Relaxed structures from a DFT study of Re on Ga's site in InGaZnO4 (P2/m)

They can include metastable forms and reference structures, such as a clean host or a free molecule. Learned potentials proposed many of the starting structures, and made any amorphous part.

A periodic cell (Ga23In24O96ReZn24, charge +1, net moment 3 μB), relaxed in HSE06:
168
Lattice="-6.6269 -7.6318 8.5523 -6.6422 7.5823 -8.6074 -3.3892 -9.5682 -8.6349" pbc="T T T"
O -9.936 -2.131 -14.881
O -13.349 -5.813 -12.823
O -6.695 -5.793 -12.785
O -8.344 -2.955 -12.771
O -10.041 -0.158 -12.796
O -10.003 -5.788 -12.665
O -11.649 -2.942 -12.669
O -8.323 2.812 -12.647
In -11.684 -4.861 -11.67
In -8.349 -4.852 -11.654
In -6.689 -1.964 -11.67
In -10.011 -2.023 -11.609
In -8.328 0.895 -11.644
O -11.724 -6.778 -10.676
O -6.707 -3.885 -10.667
O -8.367 -1.026 -10.676
O -8.347 -6.747 -10.539
O -10.011 -3.911 -10.54
Zn -11.689 -6.745 -8.694
Zn -5.048 -6.684 -8.718
Zn -6.686 -3.849 -8.684
Zn -8.338 -1.008 -8.68
Ga -13.371 -9.62 -8.643
Ga -6.704 -9.586 -8.615
Ga -8.364 -6.732 -8.6
Ga -10.02 -3.889 -8.594
Ga -5.036 -0.992 -8.611
Ga -6.676 1.846 -8.594
Ga -8.326 4.685 -8.593
O -13.445 -7.724 -8.379
O -6.729 -7.696 -8.373
O -8.398 -4.85 -8.404
O -10.056 -2.003 -8.436
O -6.711 3.726 -8.394
O -9.971 -7.652 -8.309
O -11.629 -4.807 -8.314
O -4.973 -4.768 -8.311
O -6.629 -1.914 -8.304
O -8.278 0.929 -8.304
O -13.383 -9.633 -6.473
O -8.39 -6.741 -6.458
O -10.046 -3.892 -6.466
O -11.685 -1.048 -6.472
O -9.951 -9.55 -6.372
O -6.728 -9.592 -6.449
O -15.138 -6.688 -6.439
O -11.622 -6.702 -6.369
O -13.26 -3.843 -6.371
O -3.405 -3.805 -6.446
O -5.055 -1.002 -6.436
O -6.7 1.827 -6.433
O -8.349 4.648 -6.429
O -4.92 -6.558 -6.312
O -6.618 -3.788 -6.335
O -8.269 -0.962 -6.342
O -9.911 1.875 -6.337
O -4.905 4.702 -6.295
Ga -8.339 -10.518 -6.17
Re -3.384 -7.804 -6.168
Ga -9.997 -7.667 -6.17
Ga -11.647 -4.816 -6.164
Ga -14.9 -10.653 -6.143
Zn -11.659 -10.545 -6.099
Zn -13.349 -7.684 -6.113
Zn -6.681 -7.644 -6.079
Zn -8.329 -4.799 -6.071
Ga -4.996 -4.696 -6.102
Zn -9.978 -1.957 -6.066
Ga -6.653 -1.912 -6.125
Ga -8.298 0.913 -6.129
Zn -5.104 -10.606 -6.031
Zn -3.348 -1.884 -6.032
Zn -4.994 0.924 -6.029
Zn -6.64 3.749 -6.017
O -8.344 -10.523 -4.23
O -10.002 -7.671 -4.233
O -11.651 -4.818 -4.226
O -5.005 -4.775 -4.169
O -13.294 -1.974 -4.227
O -6.658 -1.929 -4.182
O -8.302 0.908 -4.184
O -9.994 -13.379 -4.127
O -11.643 -10.527 -4.116
O -13.32 -7.668 -4.134
O -6.639 -7.64 -4.101
O -8.298 -4.785 -4.088
O -9.944 -1.939 -4.082
O -11.594 0.903 -4.101
O -3.325 -1.912 -4.046
O -4.966 0.939 -4.04
In -11.664 -12.445 -3.119
In -8.355 -12.428 -3.124
In -10.001 -9.573 -3.112
In -6.684 -9.569 -3.093
In -11.653 -6.724 -3.121
In -8.333 -6.708 -3.108
In -13.295 -3.871 -3.099
In -9.977 -3.86 -3.09
In -6.665 -3.833 -3.064
In -11.621 -1.013 -3.109
In -8.309 -0.99 -3.059
In -1.677 -0.974 -3.065
In -9.957 1.851 -3.094
In -5.035 -6.696 -3.045
In -3.347 -3.828 -3.034
In -4.993 -0.975 -3.044
In -6.64 1.867 -3.035
In -3.315 1.879 -3.043
O -11.669 -14.378 -2.122
O -6.721 -11.494 -2.092
O -8.352 -8.622 -2.113
O -10.007 -5.779 -2.108
O -3.373 -5.778 -2.076
O -11.652 -2.921 -2.097
O -8.378 -14.356 -2.004
O -9.995 -11.48 -2.002
O -11.66 -8.621 -2.007
O -5.025 -8.61 -1.955
O -13.295 -5.778 -1.99
O -6.674 -5.745 -1.957
O -8.315 -2.891 -1.953
O -5.02 -2.89 -2.049
O -6.668 -0.045 -2.044
O -1.674 -2.868 -1.926
O -9.973 -0.031 -1.944
O -3.308 -0.012 -1.914
Zn -13.262 -0.153 -0.188
Ga -8.376 -14.328 -0.114
Ga -10.014 -11.466 -0.062
Zn -6.69 -11.471 -0.108
Zn -8.33 -8.61 -0.126
Zn -9.976 -5.769 -0.124
Zn -3.344 -5.748 -0.079
Zn -11.615 -2.937 -0.112
Zn -4.988 -2.876 -0.066
Zn -6.638 -0.026 -0.062
Ga -5.03 -8.615 -0.009
Ga -6.675 -5.752 -0.015
Ga -8.323 -2.9 -0.012
O -10.05 -9.589 0.128
O -8.418 -12.472 0.153
O -11.692 -6.749 0.15
O -5.065 -6.73 0.181
O -6.708 -3.87 0.194
O -8.366 -1.014 0.198
O -1.711 -1.01 0.243
O -9.952 -15.343 0.306
O -6.632 -9.535 0.282
O -8.27 -6.679 0.284
O -9.91 -3.839 0.281
O -3.286 -3.812 0.304
O -11.565 -0.997 0.306
O -4.917 -0.934 0.327
O -6.69 -5.767 2.147
O -8.343 -2.914 2.147
O -8.252 -8.571 2.244
O -9.9 -5.738 2.247
O -4.907 -2.837 2.267
Ga -6.645 -9.543 2.438
Ga -8.286 -6.695 2.431
Zn -8.349 -12.334 2.538
Zn -4.987 -6.693 2.519
Ga -9.914 -3.873 2.456
Zn -6.63 -3.826 2.52
Ga -3.314 -3.834 2.474
O -8.301 -6.701 4.38
In -6.636 -5.74 5.46
O -6.655 -7.652 6.483

A periodic cell (Ga23In24O96ReZn24, charge +2, net moment 2 μB), relaxed in HSE06:
168
Lattice="-6.6269 -7.6318 8.5523 -6.6422 7.5823 -8.6074 -3.3892 -9.5682 -8.6349" pbc="T T T"
O -9.958 -1.916 -14.865
O -13.336 -5.8 -12.844
O -6.708 -5.782 -12.801
O -8.365 -2.925 -12.795
O -10.034 -0.087 -12.783
O -10.004 -5.786 -12.673
O -11.641 -2.923 -12.679
O -8.31 2.812 -12.648
In -11.681 -4.857 -11.679
In -8.354 -4.845 -11.668
In -10.012 -2.011 -11.602
In -6.685 -1.963 -11.648
In -8.309 0.912 -11.609
O -11.728 -6.779 -10.691
O -6.706 -3.892 -10.668
O -8.37 -1.023 -10.674
O -8.343 -6.748 -10.553
O -10.01 -3.907 -10.551
Zn -5.067 -6.704 -8.781
Zn -11.675 -6.74 -8.711
Zn -6.691 -3.864 -8.683
Zn -8.335 -1.011 -8.671
Ga -13.372 -9.606 -8.648
Ga -6.711 -9.586 -8.63
Ga -8.367 -6.734 -8.618
Ga -10.017 -3.889 -8.601
Ga -11.668 -1.034 -8.608
Ga -5.032 -1.007 -8.593
Ga -6.671 1.853 -8.58
Ga -8.316 4.707 -8.593
O -13.447 -7.707 -8.373
O -6.73 -7.698 -8.369
O -8.4 -4.857 -8.41
O -10.054 -2.006 -8.446
O -6.71 3.737 -8.391
O -9.968 -7.654 -8.316
O -11.622 -4.81 -8.316
O -6.628 -1.933 -8.303
O -8.274 0.93 -8.311
O -4.979 -4.82 -8.23
O -13.364 -9.626 -6.471
O -8.399 -6.736 -6.457
O -10.04 -3.884 -6.467
O -11.679 -1.045 -6.481
O -6.745 -9.607 -6.447
O -9.954 -9.55 -6.375
O -11.595 -6.69 -6.364
O -3.396 -3.855 -6.425
O -13.242 -3.838 -6.369
O -8.268 -0.961 -6.353
O -5.054 -1.015 -6.44
O -6.698 1.835 -6.441
O -8.337 4.676 -6.436
O -15.07 -6.793 -6.276
O -4.936 -6.687 -6.268
O -6.63 -3.799 -6.333
O -9.904 1.885 -6.347
O -4.921 4.743 -6.3
Ga -14.904 -10.611 -6.159
Ga -8.353 -10.531 -6.174
Ga -9.989 -7.671 -6.157
Ga -11.631 -4.807 -6.152
Zn -11.648 -10.554 -6.092
Zn -13.224 -7.726 -6.063
Re -3.359 -7.65 -6.132
Zn -8.343 -4.799 -6.06
Ga -5.017 -4.698 -6.11
Zn -9.975 -1.952 -6.062
Ga -6.659 -1.916 -6.127
Ga -8.295 0.915 -6.142
Zn -5.113 -10.587 -6.032
Zn -6.774 -7.703 -6.038
Zn -3.347 -1.903 -6.041
Zn -4.994 0.919 -6.042
Zn -6.639 3.755 -6.022
O -10.001 -13.369 -4.153
O -8.353 -10.515 -4.226
O -9.999 -7.676 -4.219
O -11.647 -4.812 -4.214
O -5.012 -4.808 -4.197
O -13.292 -1.965 -4.227
O -6.662 -1.935 -4.188
O -8.297 0.902 -4.197
O -11.64 -10.521 -4.107
O -13.297 -7.669 -4.099
O -6.643 -7.642 -4.08
O -8.305 -4.791 -4.081
O -9.944 -1.934 -4.08
O -3.324 -1.92 -4.056
O -11.59 0.903 -4.125
O -4.971 0.931 -4.054
In -8.354 -12.421 -3.17
In -11.668 -12.446 -3.145
In -10.001 -9.579 -3.087
In -6.687 -9.57 -3.075
In -11.64 -6.72 -3.092
In -8.34 -6.708 -3.086
In -13.286 -3.858 -3.086
In -9.979 -3.851 -3.078
In -6.672 -3.835 -3.073
In -11.622 -1.001 -3.115
In -8.311 -0.989 -3.057
In -4.995 -0.981 -3.056
In -1.678 -0.969 -3.072
In -9.945 1.851 -3.139
In -3.325 1.878 -3.072
In -5.045 -6.687 -3.002
In -3.343 -3.828 -3.046
In -6.638 1.866 -3.044
O -11.669 -14.38 -2.157
O -8.371 -14.349 -2.068
O -6.728 -11.503 -2.093
O -8.356 -8.629 -2.095
O -10.005 -5.769 -2.091
O -3.371 -5.757 -2.067
O -11.651 -2.895 -2.083
O -5.021 -2.903 -2.067
O -6.667 -0.047 -2.054
O -9.996 -11.517 -1.976
O -11.649 -8.63 -1.985
O -5.021 -8.608 -1.953
O -13.285 -5.763 -1.977
O -8.315 -2.888 -1.951
O -6.681 -5.737 -1.949
O -1.672 -2.852 -1.924
O -9.986 -0.018 -1.943
O -3.307 -0.012 -1.924
Ga -8.34 -14.33 -0.221
Zn -6.679 -11.476 -0.11
Zn -8.334 -8.622 -0.109
Zn -9.984 -5.76 -0.107
Zn -3.339 -5.734 -0.07
Zn -11.627 -2.906 -0.101
Zn -4.99 -2.877 -0.084
Zn -6.641 -0.025 -0.072
Ga -10.012 -11.505 -0.045
Ga -6.679 -5.75 -0.006
Ga -8.328 -2.893 -0.014
O -8.404 -12.52 0.227
O -10.05 -9.628 0.154
O -11.692 -6.758 0.158
O -5.064 -6.727 0.173
O -6.711 -3.864 0.198
O -8.375 -1.005 0.19
O -9.92 -15.245 0.332
O -6.628 -9.543 0.28
O -8.276 -6.682 0.287
O -9.924 -3.82 0.288
O -3.279 -3.791 0.31
O -1.694 -0.976 0.262
O -4.919 -0.936 0.316
O -11.598 -0.946 0.355
O -6.693 -5.771 2.141
O -8.348 -2.907 2.141
O -8.254 -8.579 2.233
O -9.908 -5.726 2.238
O -4.909 -2.837 2.269
Ga -6.639 -9.535 2.437
Ga -8.296 -6.697 2.411
Ga -9.929 -3.855 2.44
Zn -8.309 -12.311 2.547
Zn -4.98 -6.688 2.496
Zn -6.634 -3.826 2.492
Ga -3.305 -3.82 2.452
O -8.311 -6.706 4.359
In -6.642 -5.738 5.4
O -6.657 -7.621 6.478
Zn -6.63 -7.665 8.406

A periodic cell (Ga23In24O96ReZn24, charge +3, net moment 1 μB), relaxed in HSE06:
168
Lattice="-6.6269 -7.6318 8.5523 -6.6422 7.5823 -8.6074 -3.3892 -9.5682 -8.6349" pbc="T T T"
O -9.866 -1.957 -14.858
Re -8.387 -2.953 -14.71
O -8.382 -2.919 -12.852
O -13.348 -5.791 -12.835
O -6.736 -5.776 -12.802
O -10.01 -0.09 -12.816
O -9.968 -5.768 -12.689
O -11.615 -2.902 -12.706
O -8.321 2.81 -12.666
In -11.682 -4.843 -11.7
In -8.335 0.903 -11.659
In -10.07 -1.942 -11.567
In -6.63 -1.92 -11.578
In -8.368 -4.903 -11.54
O -11.716 -6.773 -10.711
O -6.737 -3.867 -10.697
O -8.367 -1.042 -10.696
O -10.012 -3.876 -10.58
O -8.363 -6.792 -10.545
Ga -15.007 -6.774 -8.652
Zn -11.673 -6.748 -8.724
Zn -5.045 -6.714 -8.687
Zn -6.688 -3.862 -8.673
Zn -8.334 -1.009 -8.68
Ga -6.721 -9.588 -8.615
Ga -8.371 -6.75 -8.588
Ga -10.021 -3.888 -8.609
Ga -5.018 -1 -8.576
Ga -6.666 1.845 -8.597
Ga -8.311 4.708 -8.603
O -8.407 -4.862 -8.488
O -10.061 -1.998 -8.466
O -13.403 -7.798 -8.368
O -6.748 -7.712 -8.407
O -9.979 -7.666 -8.313
O -11.623 -4.815 -8.341
O -4.983 -4.784 -8.32
O -6.625 -1.921 -8.34
O -8.273 0.933 -8.308
O -6.677 3.752 -8.31
O -6.764 -9.58 -6.457
O -15.01 -6.734 -6.482
O -8.395 -6.726 -6.479
O -10.026 -3.9 -6.498
O -11.682 -1.048 -6.475
O -9.952 -9.54 -6.364
O -11.595 -6.688 -6.375
O -13.244 -3.852 -6.38
O -3.41 -3.869 -6.448
O -6.629 -3.811 -6.367
O -8.26 -0.98 -6.36
O -5.056 -1.03 -6.445
O -6.693 1.796 -6.431
O -8.358 4.682 -6.409
O -13.477 -9.662 -6.284
O -4.991 -6.633 -6.337
O -9.902 1.884 -6.342
Ga -8.35 -10.525 -6.164
Ga -9.985 -7.656 -6.156
Ga -11.631 -4.805 -6.18
Ga -8.308 0.891 -6.155
O -4.898 4.851 -6.196
Zn -11.573 -10.579 -6.068
Zn -13.304 -7.564 -6.061
Zn -6.699 -7.643 -6.063
Ga -3.368 -7.49 -6.106
Zn -8.327 -4.802 -6.053
Ga -5.019 -4.753 -6.125
Zn -9.974 -1.964 -6.111
Ga -6.652 -1.94 -6.132
Zn -5.171 -10.573 -6.043
Zn -3.348 -1.938 -6.042
Zn -4.99 0.886 -6.018
Zn -6.771 3.661 -5.998
O -13.303 -1.978 -4.255
O -8.351 -10.532 -4.227
O -9.996 -7.658 -4.22
O -11.639 -4.816 -4.235
O -5.018 -4.781 -4.189
O -6.654 -1.954 -4.191
O -8.303 0.907 -4.207
O -9.992 -13.374 -4.108
O -11.661 -10.514 -4.108
O -13.287 -7.675 -4.1
O -6.659 -7.639 -4.088
O -8.294 -4.784 -4.078
O -9.94 -1.951 -4.127
O -3.325 -1.927 -4.053
O -11.603 0.929 -4.13
O -4.965 0.919 -4.035
In -11.637 -1.008 -3.223
In -11.662 -12.445 -3.103
In -8.354 -12.433 -3.085
In -9.986 -9.569 -3.105
In -6.699 -9.557 -3.101
In -11.631 -6.702 -3.091
In -8.331 -6.701 -3.075
In -5.033 -6.679 -3.079
In -13.299 -3.872 -3.143
In -9.973 -3.854 -3.123
In -3.348 -3.835 -3.052
In -8.301 -1.006 -3.129
In -1.676 -0.983 -3.084
In -9.961 1.873 -3.14
In -6.666 -3.84 -3.046
In -4.991 -0.994 -3.037
In -6.647 1.843 -3.048
In -3.313 1.853 -3.031
O -11.689 -14.375 -2.122
O -6.699 -11.476 -2.111
O -8.357 -8.62 -2.098
O -3.372 -5.765 -2.075
O -10.003 -5.737 -2.077
O -11.653 -2.89 -2.142
O -8.353 -14.377 -1.972
O -10.006 -11.477 -1.997
O -11.62 -8.602 -1.978
O -13.291 -5.751 -1.982
O -6.669 -5.739 -1.952
O -5.018 -2.904 -2.048
O -9.988 -0.058 -2.028
O -6.696 -0.072 -2.049
O -5.054 -8.579 -1.95
O -8.352 -2.873 -1.928
O -1.648 -2.865 -1.918
O -3.296 -0.044 -1.911
Zn -11.628 -2.958 -0.237
Ga -9.954 -0.036 -0.186
Ga -10.013 -11.488 -0.05
Zn -6.686 -11.474 -0.122
Zn -8.336 -8.616 -0.116
Zn -9.978 -5.764 -0.098
Zn -3.342 -5.733 -0.09
Zn -4.993 -2.882 -0.068
Zn -6.642 -0.027 -0.072
Ga -5.037 -8.601 -0.002
Ga -6.68 -5.748 -0.015
Ga -8.339 -2.892 -0.005
O -8.404 -12.48 0.138
O -10.042 -9.611 0.155
O -11.686 -6.747 0.167
O -5.063 -6.716 0.197
O -6.733 -3.861 0.192
O -6.631 -9.538 0.285
O -8.275 -6.676 0.287
O -3.265 -3.792 0.315
O -8.425 -0.994 0.288
O -1.682 -0.982 0.3
O -4.932 -0.94 0.323
O -9.958 -15.321 0.35
O -9.97 -3.789 0.401
O -11.542 -0.96 0.404
O -6.699 -5.766 2.143
O -8.259 -8.591 2.239
O -8.307 -2.915 2.175
O -9.892 -5.766 2.256
O -4.914 -2.836 2.253
Ga -6.646 -9.555 2.401
Ga -8.27 -6.728 2.437
Zn -8.324 -12.366 2.508
Zn -4.984 -6.685 2.486
Ga -9.805 -3.937 2.488
Zn -6.592 -3.849 2.543
Ga -3.325 -3.828 2.458
O -8.295 -6.703 4.385
In -6.631 -5.731 5.48
O -6.631 -7.667 6.469
Zn -6.672 -7.616 8.378

A periodic cell (Ga23In24O96ReZn24, charge +4), relaxed in HSE06:
168
Lattice="-6.6269 -7.6318 8.5523 -6.6422 7.5823 -8.6074 -3.3892 -9.5682 -8.6349" pbc="T T T"
O -9.855 -2.031 -14.875
Re -8.356 -2.92 -14.682
O -8.419 -2.955 -12.914
O -13.353 -5.789 -12.836
O -6.761 -5.765 -12.818
O -10.009 -0.122 -12.846
O -9.961 -5.77 -12.681
O -11.604 -2.897 -12.701
O -8.318 2.806 -12.672
In -11.685 -4.848 -11.699
In -8.333 0.901 -11.674
In -8.374 -4.948 -11.481
In -10.108 -1.927 -11.51
In -6.58 -1.891 -11.468
O -11.72 -6.781 -10.713
O -6.749 -3.867 -10.715
O -8.373 -1.052 -10.716
O -10.009 -3.873 -10.592
O -8.363 -6.833 -10.536
Ga -15.004 -6.777 -8.65
Zn -11.669 -6.746 -8.727
Zn -5.053 -6.708 -8.693
Zn -6.69 -3.86 -8.666
Zn -8.335 -1.006 -8.675
Ga -6.715 -9.59 -8.616
Ga -8.368 -6.757 -8.577
Ga -10.019 -3.886 -8.608
Ga -5.007 -0.993 -8.559
Ga -6.665 1.843 -8.602
Ga -8.312 4.702 -8.609
O -8.407 -4.867 -8.534
O -10.066 -1.993 -8.5
O -6.742 -7.716 -8.399
O -6.619 -1.914 -8.422
O -13.403 -7.813 -8.335
O -9.982 -7.668 -8.301
O -11.62 -4.812 -8.349
O -4.984 -4.781 -8.331
O -8.274 0.935 -8.316
O -6.677 3.75 -8.31
O -6.76 -9.577 -6.454
O -15.008 -6.719 -6.478
O -8.391 -6.71 -6.487
O -10.013 -3.891 -6.515
O -3.415 -3.867 -6.452
O -11.676 -1.052 -6.48
O -5.07 -1.039 -6.457
O -9.936 -9.534 -6.36
O -11.583 -6.668 -6.373
O -13.239 -3.851 -6.385
O -6.638 -3.794 -6.389
O -8.253 -0.987 -6.379
O -6.695 1.791 -6.431
O -8.365 4.669 -6.404
O -5.005 -6.609 -6.338
O -9.902 1.877 -6.337
Ga -8.34 -10.528 -6.168
O -13.489 -9.676 -6.215
Ga -9.977 -7.646 -6.158
Ga -11.621 -4.787 -6.184
Ga -8.309 0.887 -6.164
O -4.947 4.903 -6.23
Zn -6.702 -7.639 -6.067
Ga -3.38 -7.44 -6.116
Ga -5.027 -4.734 -6.126
Zn -9.971 -1.961 -6.108
Ga -6.655 -1.939 -6.102
Zn -11.505 -10.606 -6.043
Zn -5.206 -10.603 -6.026
Zn -13.291 -7.487 -6.043
Zn -8.324 -4.794 -6.036
Zn -3.349 -1.936 -6.045
Zn -4.994 0.881 -6.02
Zn -6.796 3.643 -5.982
O -13.302 -1.982 -4.259
O -8.35 -10.537 -4.231
O -9.989 -7.648 -4.225
O -11.634 -4.804 -4.238
O -5.025 -4.771 -4.193
O -6.654 -1.957 -4.179
O -8.302 0.898 -4.214
O -9.993 -13.371 -4.106
O -11.681 -10.496 -4.099
O -13.28 -7.7 -4.098
O -6.663 -7.635 -4.095
O -8.29 -4.773 -4.07
O -9.937 -1.951 -4.13
O -3.329 -1.929 -4.056
O -11.609 0.93 -4.135
O -4.969 0.907 -4.037
In -11.641 -1.009 -3.237
In -9.963 1.875 -3.16
In -11.665 -12.444 -3.108
In -8.355 -12.434 -3.077
In -9.972 -9.562 -3.113
In -6.706 -9.554 -3.106
In -11.618 -6.686 -3.1
In -8.329 -6.693 -3.07
In -5.043 -6.67 -3.094
In -13.298 -3.872 -3.142
In -9.971 -3.846 -3.116
In -3.347 -3.837 -3.057
In -8.301 -1.008 -3.132
In -6.652 1.827 -3.051
In -6.667 -3.837 -3.025
In -4.987 -0.998 -3.023
In -3.312 1.839 -3.042
O -11.698 -14.372 -2.129
O -6.697 -11.473 -2.115
O -8.353 -8.615 -2.101
O -3.373 -5.78 -2.095
O -9.999 -5.724 -2.072
O -11.653 -2.88 -2.135
O -8.354 -14.389 -1.964
O -10.012 -11.469 -2.005
O -11.572 -8.57 -1.969
O -13.288 -5.759 -1.99
O -5.013 -2.908 -2.042
O -9.99 -0.055 -2.048
O -6.702 -0.08 -2.04
O -5.081 -8.558 -1.945
O -6.669 -5.736 -1.949
O -8.361 -2.862 -1.912
O -1.647 -2.869 -1.922
O -3.289 -0.049 -1.91
Zn -11.629 -2.967 -0.237
Ga -9.941 -0.027 -0.227
Ga -10.014 -11.485 -0.056
Zn -6.686 -11.472 -0.125
Zn -8.335 -8.615 -0.12
Zn -9.976 -5.767 -0.096
Zn -3.343 -5.736 -0.106
Zn -4.991 -2.885 -0.063
Zn -6.638 -0.025 -0.068
Ga -5.045 -8.593 0.008
Ga -6.682 -5.745 -0.013
Ga -8.342 -2.886 0.006
O -8.406 -12.482 0.132
O -10.035 -9.61 0.162
O -11.684 -6.74 0.178
O -5.062 -6.709 0.201
O -6.738 -3.857 0.194
O -6.633 -9.537 0.287
O -8.275 -6.676 0.288
O -3.263 -3.8 0.312
O -8.442 -0.983 0.322
O -1.676 -0.988 0.308
O -4.929 -0.94 0.325
O -9.959 -15.333 0.384
O -9.977 -3.783 0.432
O -11.512 -0.94 0.442
O -6.699 -5.769 2.143
O -8.259 -8.595 2.244
O -8.3 -2.918 2.187
O -4.913 -2.839 2.248
O -9.889 -5.781 2.262
Ga -6.645 -9.554 2.396
Ga -8.265 -6.737 2.435
Zn -8.324 -12.343 2.504
Zn -4.984 -6.687 2.48
Ga -9.787 -3.959 2.486
Zn -6.58 -3.86 2.545
Ga -3.331 -3.839 2.453
O -8.292 -6.705 4.386
In -8.302 -8.62 5.462
In -6.633 -5.731 5.476
O -6.627 -7.668 6.468
Zn -6.684 -7.614 8.366

A periodic cell (Ga23In24O96ReZn24, charge +3, net moment 1 μB), relaxed in HSE06:
168
Lattice="-6.6269 -7.6318 8.5523 -6.6422 7.5823 -8.6074 -3.3892 -9.5682 -8.6349" pbc="T T T"
O -9.865 -1.957 -14.861
Re -8.384 -2.955 -14.711
O -8.384 -2.916 -12.853
O -13.348 -5.79 -12.836
O -6.737 -5.776 -12.803
O -10.009 -0.089 -12.816
O -9.968 -5.767 -12.689
O -11.616 -2.901 -12.706
O -8.321 2.81 -12.667
In -11.682 -4.842 -11.7
In -8.335 0.904 -11.659
In -10.069 -1.942 -11.568
In -6.63 -1.919 -11.578
In -8.368 -4.903 -11.539
O -11.716 -6.772 -10.711
O -6.737 -3.867 -10.698
O -8.367 -1.042 -10.696
O -10.012 -3.875 -10.581
O -8.363 -6.792 -10.545
Ga -15.006 -6.774 -8.653
Zn -11.673 -6.748 -8.724
Zn -5.045 -6.713 -8.687
Zn -6.688 -3.861 -8.673
Zn -8.334 -1.008 -8.68
Ga -6.72 -9.587 -8.615
Ga -8.371 -6.749 -8.588
Ga -10.021 -3.888 -8.609
Ga -5.018 -1 -8.576
Ga -6.666 1.845 -8.597
Ga -8.311 4.708 -8.604
O -8.407 -4.862 -8.489
O -10.061 -1.998 -8.465
O -13.403 -7.797 -8.369
O -6.748 -7.711 -8.408
O -9.979 -7.666 -8.313
O -11.623 -4.814 -8.342
O -4.983 -4.783 -8.32
O -6.625 -1.921 -8.34
O -8.273 0.934 -8.308
O -6.677 3.752 -8.31
O -6.763 -9.58 -6.457
O -15.01 -6.734 -6.482
O -8.395 -6.726 -6.479
O -10.026 -3.899 -6.498
O -11.682 -1.047 -6.474
O -9.951 -9.539 -6.364
O -11.595 -6.687 -6.375
O -13.244 -3.852 -6.38
O -3.41 -3.869 -6.448
O -6.628 -3.811 -6.367
O -8.259 -0.98 -6.36
O -5.056 -1.03 -6.445
O -6.693 1.796 -6.431
O -8.358 4.683 -6.409
O -13.477 -9.659 -6.282
O -4.99 -6.633 -6.337
O -9.902 1.885 -6.342
Ga -8.349 -10.524 -6.164
Ga -9.985 -7.655 -6.156
Ga -11.631 -4.805 -6.18
Ga -8.308 0.891 -6.156
O -4.901 4.851 -6.194
Zn -11.573 -10.579 -6.068
Zn -13.304 -7.562 -6.06
Zn -6.699 -7.642 -6.064
Ga -3.367 -7.493 -6.107
Zn -8.327 -4.801 -6.053
Ga -5.018 -4.754 -6.125
Zn -9.974 -1.964 -6.111
Ga -6.651 -1.941 -6.133
Zn -5.168 -10.572 -6.044
Zn -3.347 -1.938 -6.042
Zn -4.99 0.886 -6.018
Zn -6.774 3.661 -5.997
O -13.303 -1.978 -4.256
O -8.351 -10.532 -4.227
O -9.996 -7.657 -4.22
O -11.639 -4.815 -4.235
O -5.017 -4.781 -4.189
O -6.654 -1.954 -4.191
O -8.303 0.907 -4.208
O -9.992 -13.373 -4.108
O -11.661 -10.514 -4.109
O -13.287 -7.674 -4.1
O -6.659 -7.638 -4.088
O -8.294 -4.784 -4.078
O -9.94 -1.95 -4.127
O -3.325 -1.927 -4.053
O -11.603 0.93 -4.13
O -4.965 0.92 -4.035
In -11.637 -1.008 -3.223
In -11.662 -12.444 -3.103
In -8.354 -12.432 -3.085
In -9.986 -9.568 -3.105
In -6.699 -9.556 -3.101
In -11.631 -6.701 -3.091
In -8.331 -6.7 -3.075
In -5.032 -6.678 -3.08
In -13.299 -3.872 -3.144
In -9.973 -3.854 -3.124
In -3.348 -3.835 -3.052
In -8.301 -1.006 -3.13
In -1.675 -0.982 -3.083
In -9.961 1.874 -3.14
In -6.665 -3.84 -3.046
In -4.991 -0.994 -3.037
In -6.647 1.843 -3.048
In -3.313 1.853 -3.031
O -11.69 -14.374 -2.122
O -6.699 -11.476 -2.111
O -8.357 -8.62 -2.099
O -3.372 -5.764 -2.075
O -10.003 -5.737 -2.077
O -11.653 -2.889 -2.142
O -8.352 -14.377 -1.972
O -10.007 -11.476 -1.998
O -11.62 -8.602 -1.978
O -13.291 -5.751 -1.981
O -6.669 -5.739 -1.952
O -5.018 -2.904 -2.048
O -9.988 -0.058 -2.029
O -6.696 -0.072 -2.049
O -5.054 -8.579 -1.95
O -8.353 -2.872 -1.928
O -1.647 -2.865 -1.918
O -3.296 -0.043 -1.911
Zn -11.628 -2.958 -0.238
Ga -9.953 -0.036 -0.188
Ga -10.013 -11.488 -0.05
Zn -6.686 -11.474 -0.122
Zn -8.336 -8.615 -0.116
Zn -9.978 -5.764 -0.098
Zn -3.342 -5.733 -0.09
Zn -4.993 -2.882 -0.068
Zn -6.641 -0.026 -0.073
Ga -5.037 -8.6 -0.002
Ga -6.68 -5.747 -0.015
Ga -8.339 -2.892 -0.005
O -8.404 -12.479 0.137
O -10.042 -9.611 0.155
O -11.686 -6.747 0.167
O -5.063 -6.716 0.197
O -6.733 -3.86 0.192
O -9.958 -15.32 0.349
O -6.63 -9.537 0.284
O -8.275 -6.675 0.287
O -3.265 -3.792 0.315
O -8.425 -0.993 0.289
O -1.682 -0.982 0.299
O -4.932 -0.94 0.322
O -9.971 -3.789 0.402
O -11.54 -0.959 0.404
O -6.699 -5.766 2.143
O -8.259 -8.59 2.239
O -8.307 -2.914 2.175
O -9.892 -5.767 2.256
O -4.914 -2.836 2.253
Ga -6.646 -9.554 2.401
Ga -8.27 -6.728 2.437
Zn -8.324 -12.366 2.508
Zn -4.984 -6.684 2.486
Ga -9.804 -3.938 2.488
Zn -6.592 -3.849 2.543
Ga -3.325 -3.827 2.458
O -8.295 -6.702 4.386
In -6.631 -5.73 5.48
O -6.63 -7.667 6.469
Zn -6.671 -7.615 8.379
